Relaxed crystal structures

SrCu (P63/mmc), relaxed in PBE:
{"group": "P6_3/mmc", "cell": {"a": 4.339, "c": 15.509}, "sites": [["Sr", "4f", "1/3", "2/3", 0.1215], ["Cu", "2b", 0, 0, 0.25], ["Cu", "2d", "1/3", "2/3", 0.75]]}

SrCu4As2 (R-3m), relaxed in PBE:
{"group": "R-3m", "cell": {"a": 4.203, "c": 23.714}, "sites": [["Sr", "3a", 0, 0, 0], ["Cu", "6c", 0, 0, 0.4404], ["Cu", "6c", 0, 0, 0.1446], ["As", "6c", 0, 0, 0.2481]]}

SrCu4Sn2 (I4/mcm), relaxed in PBE:
{"group": "I4/mcm", "cell": {"a": 8.264, "c": 7.824}, "sites": [["Sr", "4a", 0, 0, 0.25], ["Cu", "16l", 0.3653, 0.8653, 0.1611], ["Sn", "8h", 0.1619, 0.6619, 0]]}

Sr2LaCu4 (R-3m), relaxed in PBE:
{"group": "R-3m", "cell": {"a": 4.341, "c": 34.788}, "sites": [["La", "3a", 0, 0, 0], ["Sr", "6c", 0, 0, 0.1131], ["Cu", "6c", 0, 0, 0.3884], ["Cu", "6c", 0, 0, 0.2781]]}

Ba2Sr2Cu13 (R-3m), relaxed in PBE:
{"group": "R-3m", "cell": {"a": 5.158, "c": 49.66}, "sites": [["Ba", "6c", 0, 0, 0.1253], ["Sr", "6c", 0, 0, 0.0417], ["Cu", "9e", 0.5, 0, 0], ["Cu", "6c", 0, 0, 0.3747], ["Cu", "6c", 0, 0, 0.292], ["Cu", "18h", 0.5001, 0.4999, 0.0825]]}

BaSrCu8 (Cmcm), relaxed in PBE:
{"group": "Cmcm", "cell": {"a": 4.103, "b": 35.256, "c": 5.175}, "sites": [["Ba", "4c", 0, 0.2074, 0.75], ["Sr", "4c", 0, 0.0651, 0.25], ["Cu", "4b", 0, 0.5, 0], ["Cu", "4c", 0, 0.021, 0.75], ["Cu", "4c", 0.5, 0.0653, 0.75], ["Cu", "4c", 0, 0.1118, 0.75], ["Cu", "8f", 0.5, 0.1296, -0.0033], ["Cu", "4c", 0, 0.1497, 0.25], ["Cu", "4c", 0.5, 0.1904, 0.25]]}

CsSrCu8 (Cmcm), relaxed in PBE:
{"group": "Cmcm", "cell": {"a": 4.104, "b": 38.246, "c": 5.16}, "sites": [["Cs", "4c", 0, 0.2063, 0.75], ["Sr", "4c", 0, 0.0604, 0.25], ["Cu", "4b", 0, 0.5, 0], ["Cu", "4c", 0, 0.0191, 0.75], ["Cu", "4c", 0.5, 0.0604, 0.75], ["Cu", "4c", 0, 0.1049, 0.75], ["Cu", "8f", 0.5, 0.119, -0.0004], ["Cu", "4c", 0, 0.1387, 0.25], ["Cu", "4c", 0.5, 0.1741, 0.25]]}

Ba2Sr2Cu15 (R-3m), relaxed in PBE:
{"group": "R-3m", "cell": {"a": 5.282, "c": 47.645}, "sites": [["Ba", "6c", 0, 0, 0.1338], ["Sr", "6c", 0, 0, 0.0429], ["Cu", "9e", 0.5, 0, 0], ["Cu", "6c", 0, 0, 0.3756], ["Cu", "6c", 0, 0, 0.2911], ["Cu", "18h", 0.4975, 0.5025, 0.0844], ["Cu", "6c", 0, 0, 0.2085]]}

Ba2Sr2Cu13 (P6/mmm), relaxed in PBE:
{"group": "P6/mmm", "cell": {"a": 5.147, "c": 17.348}, "sites": [["Ba", "2e", 0, 0, 0.3594], ["Sr", "2e", 0, 0, 0.1199], ["Cu", "3f", 0.5, 0, 0], ["Cu", "4h", "1/3", "2/3", 0.1185], ["Cu", "6i", 0.5, 0, 0.237]]}

Sr4Cu13 (R-3m), relaxed in PBE:
{"group": "R-3m", "cell": {"a": 5.149, "c": 46.159}, "sites": [["Sr", "6c", 0, 0, 0.1307], ["Sr", "6c", 0, 0, 0.0448], ["Cu", "9e", 0.5, 0, 0], ["Cu", "6c", 0, 0, 0.378], ["Cu", "6c", 0, 0, 0.2888], ["Cu", "18h", 0.5003, 0.4997, 0.089]]}

Sr2Y2Cu13 (R-3m), relaxed in PBE:
{"group": "R-3m", "cell": {"a": 4.999, "c": 47.519}, "sites": [["Sr", "6c", 0, 0, 0.1288], ["Y", "6c", 0, 0, 0.0436], ["Cu", "9e", 0.5, 0, 0], ["Cu", "6c", 0, 0, 0.3765], ["Cu", "6c", 0, 0, 0.2902], ["Cu", "18h", 0.5001, 0.4999, 0.0864]]}
